Relaxed structures from a DFT study of the aqueous cleavage of the Ge-F bond of [GeF5-F]²⁻ by water; 3 further explicit waters

They can include metastable forms and fragments. Learned potentials proposed many of the starting structures.

The reactants' complex (6 F, 1 Ge, 8 H and 4 O atoms, charge -2, singlet), relaxed in B3LYP-D4 in a continuum of water:
19
pbc="F F F"
F -0.681 0.733 -1.618
Ge -2.222 -0.024 -0.943
F -2.489 -0.886 -2.526
F -1.217 -1.446 -0.339
F -3.182 1.409 -1.53
F -3.721 -0.783 -0.242
F -1.922 0.843 0.655
O 0.312 0.776 2.226
O 3.061 -0.53 -0.273
O 1.449 1.688 -0.184
O 1.029 -1.742 1.216
H -0.551 0.823 1.764
H 0.62 -0.138 2.024
H 3.135 -0.839 -1.188
H 2.538 0.311 -0.326
H 0.691 1.408 -0.74
H 1.133 1.5 0.73
H 1.773 -1.415 0.66
H 0.243 -1.689 0.633

The products' complex (6 F, 1 Ge, 8 H and 4 O atoms, charge -2, singlet), relaxed in B3LYP-D4 in a continuum of water:
19
pbc="F F F"
F 1.183 -0.007 -3.011
Ge 1.227 -0.69 -1.322
F 0.711 -2.337 -1.913
F 2.978 -1.155 -1.521
F 1.253 -1.336 0.408
F 1.749 0.955 -0.677
F -1.436 1.992 -1.014
O 0.152 2.371 1.079
O -2.102 -1.23 0.865
O -0.618 -0.218 -1.144
O -0.146 -0.074 2.403
H 0.904 1.972 0.598
H -0.55 2.348 0.383
H -2.051 -2.189 0.997
H -1.506 -0.843 1.555
H -1.121 -0.702 -0.433
H -0.973 0.85 -1.104
H -0.126 0.844 2.04
H 0.47 -0.552 1.809

An intermediate (6 F, 1 Ge, 8 H and 4 O atoms, charge -2, singlet), relaxed in B3LYP-D4 in a continuum of water:
19
pbc="F F F"
F 2.145 1.388 -3.199
Ge 1.315 0.779 -1.771
F 0.89 1.945 -0.505
F -0.291 1.081 -2.542
F 2.868 0.449 -0.943
F 0.923 -0.949 -1.713
F -2.032 -0.583 1.17
O 1.501 -0.821 2.407
O -0.389 1.244 1.999
O -2.693 0.218 -1.229
O -0.141 -2.274 0.632
H 0.927 -0.024 2.37
H 1.028 -1.442 1.809
H -0.012 1.606 1.18
H -1.053 0.564 1.687
H -2.43 -0.082 -0.318
H -1.866 0.509 -1.65
H 0.214 -1.951 -0.213
H -0.902 -1.656 0.83
